Relaxed structures: Pnma CaTiO3(010) on P-1 HfZrO4(001) [baddeleyite (001)]

1 cell of CaTiO3(010) on 1 of HfZrO4(001), with [001] along [100]; the film is strained by −4.5% and −4.7% in the plane and +4.1% along its normal. The learned potential PET-MAD placed the film on the substrate, for up to three pairs of terminations. DFT then relaxed up to 6 Å on each side of the interface, with the rest of the substrate held and the rest of the film rigid, and the same atoms of each slab alone.

The interface (10 Ca, 8 Hf, 62 O, 10 Ti and 8 Zr atoms), relaxed in r2SCAN+rVV10:
98
Lattice="5.1182 0 0 0.0125 5.1936 0 0 0 53.76" pbc="T T F"
O 2.811 3.72 6.862
O 5.106 1.075 7.205
Zr 1.569 5.01 7.758
Hf 3.939 2.479 8.039
O 0.357 3.677 8.521
O 2.361 1.356 8.928
O 2.75 3.999 9.432
O 4.689 1.725 9.969
Hf 1.266 2.856 10.344
Zr 3.507 0.26 10.725
O 0.067 4.308 11.089
O 1.918 1.36 11.684
O 2.393 3.861 11.994
O 4.216 0.894 12.68
Zr 0.838 4.999 12.955
Hf 3.048 2.41 13.383
O 4.775 3.48 13.66
O 1.483 1.296 14.364
O 1.979 3.943 14.58
O 3.805 1.758 15.283
Hf 0.415 2.828 15.56
Zr 2.624 0.239 15.988
O 4.364 4.344 16.264
O 1.045 1.368 16.976
O 1.555 3.859 17.192
O 3.354 0.883 17.904
Zr 5.094 4.988 18.179
Hf 2.185 2.399 18.607
O 3.913 3.469 18.884
O 0.621 1.284 19.588
O 1.117 3.932 19.804
O 2.943 1.747 20.507
Hf 4.67 2.817 20.784
Zr 1.762 0.228 21.212
O 3.502 4.333 21.487
O 0.199 1.355 22.175
O 0.681 3.855 22.479
O 2.521 0.911 23.092
Zr 4.222 4.982 23.43
Hf 1.311 2.353 23.837
O 3.021 3.505 24.166
O 4.916 1.24 24.728
O 0.291 3.874 25.234
O 2.177 1.569 25.69
Hf 3.764 2.751 26.014
Zr 1.036 0.164 26.536
O 2.854 4.223 27.005
O 4.827 1.608 27.23
O 0.97 5.055 28.546
O 1.66 2.456 28.974
Ti 2.595 4.157 29.116
Ti 0.072 1.616 29.183
O 4.105 3.05 29.445
O 3.639 0.401 29.5
O 0.371 1.415 31.104
Ca 2.637 1.747 31.067
O 2.187 4.09 31.063
Ca 5.041 4.334 31.084
O 3.531 0.515 32.802
O 4.115 3.1 32.753
Ti 2.547 4.129 33.044
Ti 5.119 1.522 33.065
O 1.568 2.529 33.329
O 0.971 5.113 33.331
Ca 2.509 1.32 35.024
O 4.79 1.595 35.024
Ca 0.04 3.917 35.023
O 2.879 4.189 35.024
O 1.567 2.524 36.741
O 0.992 5.122 36.735
Ti 5.108 1.51 37.002
Ti 2.558 4.107 37.005
O 3.539 0.499 37.275
O 4.129 3.098 37.275
O 0.313 1.428 38.99
Ca 2.594 1.703 38.989
O 2.237 4.028 38.99
Ca 5.076 4.3 38.989
O 3.536 0.5 40.708
O 4.125 3.096 40.702
Ti 5.112 1.512 40.969
Ti 2.558 4.11 40.973
O 1.564 2.525 41.243
O 0.988 5.12 41.242
Ca 2.525 1.326 42.934
O 4.828 1.575 42.935
Ca 0.023 3.924 42.933
O 2.841 4.169 42.933
O 1.604 2.473 44.738
O 0.952 5.07 44.735
Ti 5.096 1.507 44.949
Ti 2.567 4.103 44.953
O 3.49 0.538 45.097
O 4.176 3.138 45.094
Ca 2.495 1.652 46.772
Ca 0.048 4.254 46.77
O 0.175 1.434 46.903
O 2.373 4.031 46.903

The strained slab of Pnma CaTiO3(010) alone (10 Ca, 30 O and 10 Ti atoms), relaxed in r2SCAN+rVV10:
50
Lattice="5.1182 0 0 0.0125 5.1936 0 0 0 32" pbc="T T F"
O 0.986 5.118 6.939
O 1.572 2.52 6.963
Ti 0.097 1.572 7.373
Ti 2.456 4.172 7.374
O 4.032 2.983 7.542
O 3.632 0.387 7.551
Ca 2.661 1.718 9.141
Ca 5.007 4.311 9.138
O 0.375 1.451 9.238
O 2.175 4.055 9.238
O 3.534 0.517 10.916
O 4.13 3.115 10.91
Ti 5.113 1.513 11.213
Ti 2.554 4.11 11.215
O 1.567 2.535 11.489
O 0.988 5.132 11.494
Ca 2.509 1.319 13.17
O 4.79 1.595 13.17
Ca 0.039 3.916 13.169
O 2.879 4.189 13.17
O 1.567 2.524 14.887
O 0.992 5.122 14.881
Ti 5.108 1.51 15.149
Ti 2.558 4.106 15.151
O 3.539 0.499 15.421
O 4.129 3.098 15.421
O 0.313 1.428 17.137
Ca 2.593 1.703 17.135
O 2.237 4.028 17.136
Ca 5.076 4.3 17.135
O 4.125 3.096 18.848
O 3.536 0.5 18.854
Ti 5.112 1.512 19.115
Ti 2.558 4.11 19.119
O 1.563 2.525 19.389
O 0.988 5.12 19.389
Ca 2.524 1.326 21.08
O 4.828 1.575 21.081
Ca 0.023 3.924 21.079
O 2.841 4.169 21.079
O 1.604 2.473 22.884
O 0.951 5.07 22.881
Ti 5.096 1.507 23.095
Ti 2.567 4.103 23.099
O 3.49 0.538 23.243
O 4.176 3.138 23.24
Ca 2.495 1.651 24.918
Ca 0.048 4.254 24.916
O 0.175 1.434 25.049
O 2.373 4.031 25.049

The interface (10 Ca, 8 Hf, 62 O, 10 Ti and 8 Zr atoms), relaxed in r2SCAN+rVV10:
98
Lattice="5.1182 0 0 0.0125 5.1936 0 0 0 53.76" pbc="T T F"
O 3.239 4.133 6.862
O 0.469 1.612 7.183
Hf 2.005 2.866 7.786
Zr 4.379 0.219 7.991
O 0.769 4.178 8.527
O 2.803 1.336 8.922
O 3.156 3.843 9.445
O 5.11 0.973 9.962
Zr 1.675 5.004 10.355
Hf 3.931 2.415 10.738
O 0.477 3.546 11.102
O 2.356 1.329 11.689
O 2.816 3.974 12.006
O 4.668 1.769 12.677
Hf 1.277 2.839 12.954
Zr 3.487 0.25 13.382
O 0.108 4.355 13.657
O 1.907 1.379 14.369
O 2.418 3.871 14.585
O 4.216 0.894 15.297
Zr 0.838 4.999 15.573
Hf 3.048 2.41 16
O 4.775 3.48 16.278
O 1.483 1.296 16.981
O 1.979 3.943 17.197
O 3.805 1.758 17.901
Hf 0.415 2.828 18.178
Zr 2.624 0.239 18.606
O 4.364 4.344 18.881
O 1.045 1.368 19.593
O 1.555 3.859 19.809
O 3.354 0.883 20.521
Zr 5.094 4.988 20.797
Hf 2.185 2.399 21.224
O 3.913 3.469 21.501
O 0.635 1.278 22.178
O 1.107 3.927 22.487
O 2.967 1.71 23.093
Hf 4.653 2.812 23.424
Zr 1.753 0.26 23.843
O 3.487 4.291 24.173
O 0.239 1.388 24.732
O 0.739 3.908 25.263
O 2.61 1.041 25.705
Zr 4.198 5.03 26.058
Hf 1.47 2.437 26.531
O 3.247 3.544 27.005
O 0.138 1.027 27.225
O 1.372 2.755 28.545
O 2.071 0.159 28.968
Ti 2.989 3.644 29.114
Ti 0.476 0.998 29.18
O 4.523 4.75 29.41
O 4.053 2.209 29.505
Ca 3.042 0.864 31.061
O 0.777 1.188 31.101
Ca 0.326 3.472 31.073
O 2.593 3.718 31.059
O 3.939 2.092 32.796
O 4.525 4.701 32.751
Ti 2.952 3.675 33.04
Ti 0.405 1.089 33.063
O 1.969 0.08 33.329
O 1.372 2.688 33.324
O 0.075 1.017 35.02
Ca 2.915 1.29 35.019
O 3.283 3.611 35.02
Ca 0.445 3.886 35.02
O 1.963 0.084 36.731
O 1.387 2.682 36.737
Ti 0.396 1.099 37.002
Ti 2.964 3.696 36.999
O 3.944 2.108 37.271
O 4.533 4.707 37.271
Ca 2.997 0.906 38.985
O 0.717 1.178 38.986
Ca 0.361 3.503 38.985
O 2.642 3.778 38.987
O 3.948 2.11 40.698
O 4.536 4.706 40.704
Ti 0.396 1.096 40.969
Ti 2.961 3.694 40.965
O 1.967 0.086 41.239
O 1.391 2.681 41.239
O 0.114 1.037 42.93
Ca 2.932 1.282 42.929
O 3.245 3.631 42.931
Ca 0.43 3.88 42.93
O 2.003 0.136 44.731
O 1.35 2.733 44.734
Ti 0.387 1.103 44.949
Ti 2.976 3.699 44.945
O 3.897 2.068 45.09
O 4.583 4.668 45.093
Ca 2.907 0.952 46.766
Ca 0.459 3.554 46.768
O 0.582 1.175 46.899
O 2.779 3.772 46.899

The interface (10 Ca, 8 Hf, 62 O, 10 Ti and 8 Zr atoms), relaxed in r2SCAN+rVV10:
98
Lattice="5.1182 0 0 0.0125 5.1936 0 0 0 53.76" pbc="T T F"
O 2.811 3.72 6.847
O 5.106 1.075 7.19
Zr 1.569 5.01 7.743
Hf 3.939 2.479 8.024
O 0.357 3.677 8.506
O 2.361 1.356 8.913
O 2.75 3.999 9.417
O 4.689 1.725 9.954
Hf 1.266 2.856 10.328
Zr 3.507 0.26 10.71
O 0.067 4.308 11.073
O 1.918 1.36 11.669
O 2.393 3.861 11.979
O 4.216 0.894 12.665
Zr 0.838 4.999 12.94
Hf 3.048 2.41 13.368
O 4.775 3.48 13.645
O 1.483 1.296 14.349
O 1.979 3.943 14.565
O 3.805 1.758 15.268
Hf 0.415 2.828 15.545
Zr 2.624 0.239 15.973
O 4.364 4.344 16.248
O 1.045 1.368 16.961
O 1.555 3.859 17.177
O 3.354 0.883 17.889
Zr 5.094 4.988 18.164
Hf 2.185 2.399 18.592
O 3.913 3.469 18.869
O 0.621 1.284 19.573
O 1.117 3.932 19.789
O 2.943 1.747 20.492
Hf 4.67 2.817 20.769
Zr 1.762 0.228 21.197
O 3.502 4.333 21.472
O 0.192 1.352 22.162
O 0.689 3.846 22.441
O 2.486 0.85 23.122
Zr 4.227 4.971 23.408
Hf 1.312 2.363 23.809
O 3.088 3.41 24.054
O 4.914 1.233 24.726
O 0.325 3.884 25.164
O 2.118 1.703 25.738
Hf 3.768 2.784 25.971
Zr 1.007 0.199 26.47
O 2.975 4.462 26.707
O 4.889 1.7 27.231
O 0.942 4.944 28.498
Ca 3.441 0.128 28.791
O 2.968 2.43 28.916
Ca 0.755 2.7 28.965
O 4.314 4.087 30.539
O 4.902 1.474 30.585
Ti 3.284 2.492 30.71
Ti 0.733 5.093 30.919
O 2.331 0.845 30.998
O 1.718 3.492 31.095
Ca 0.758 2.318 32.817
O 3.604 2.55 32.828
Ca 3.247 4.879 32.791
O 0.431 5.159 32.789
O 2.305 0.907 34.514
O 1.73 3.505 34.508
Ti 3.296 2.49 34.778
Ti 0.741 5.086 34.775
O 4.867 1.481 35.047
O 4.29 4.075 35.047
Ca 3.332 0.086 36.762
O 2.975 2.411 36.762
Ca 0.696 2.683 36.761
O 1.063 5.005 36.763
O 4.863 1.479 38.474
O 4.287 4.076 38.48
Ti 3.297 2.493 38.746
Ti 0.744 5.088 38.742
O 2.302 0.908 39.016
O 1.726 3.503 39.015
Ca 0.778 2.299 40.728
O 3.618 2.572 40.729
Ca 3.26 4.896 40.729
O 0.422 5.171 40.73
O 2.301 0.919 42.41
O 1.729 3.514 42.405
Ti 3.294 2.489 42.673
Ti 0.741 5.085 42.669
O 4.866 1.492 42.983
O 4.285 4.089 42.976
Ca 3.396 0.097 44.744
O 2.913 2.43 44.651
Ca 0.628 2.689 44.749
O 1.122 5.02 44.651
O 4.377 3.963 46.346
O 4.77 1.366 46.357
Ti 3.194 2.552 46.512
Ti 0.844 5.145 46.51
O 2.302 0.907 46.927
O 1.724 3.504 46.947

The strained slab of Pnma CaTiO3(010) alone (10 Ca, 30 O and 10 Ti atoms), relaxed in r2SCAN+rVV10:
50
Lattice="5.1182 0 0 0.0125 5.1936 0 0 0 32" pbc="T T F"
O 3.134 2.43 6.937
O 0.92 5.027 6.937
Ca 3.249 0.035 7.076
Ca 0.793 2.632 7.078
O 4.93 1.536 8.76
O 4.241 4.13 8.759
Ti 3.317 2.493 8.895
Ti 0.737 5.09 8.893
O 2.353 0.859 9.097
O 1.692 3.455 9.099
Ca 0.773 2.314 10.916
O 3.581 2.552 10.905
Ca 3.279 4.91 10.916
O 0.472 5.152 10.906
O 2.311 0.913 12.616
O 1.736 3.51 12.61
Ti 3.303 2.495 12.88
Ti 0.747 5.092 12.877
O 4.873 1.486 13.149
O 4.296 4.081 13.149
Ca 3.338 0.092 14.864
O 2.981 2.417 14.864
Ca 0.702 2.689 14.863
O 1.069 5.01 14.865
O 4.869 1.485 16.576
O 4.293 4.082 16.582
Ti 3.303 2.498 16.848
Ti 0.75 5.094 16.843
O 2.308 0.914 17.117
O 1.732 3.509 17.117
Ca 0.784 2.305 18.83
O 3.624 2.578 18.831
Ca 3.266 4.902 18.831
O 0.428 5.177 18.831
O 2.307 0.924 20.511
O 1.735 3.52 20.507
Ti 3.3 2.495 20.775
Ti 0.747 5.09 20.77
O 4.872 1.498 21.084
O 4.291 4.095 21.078
Ca 3.402 0.103 22.846
O 2.919 2.436 22.753
O 1.128 5.026 22.752
Ca 0.634 2.695 22.85
O 4.383 3.968 24.448
O 4.776 1.372 24.459
Ti 3.2 2.557 24.614
Ti 0.85 5.15 24.611
O 2.308 0.913 25.029
O 1.73 3.509 25.049
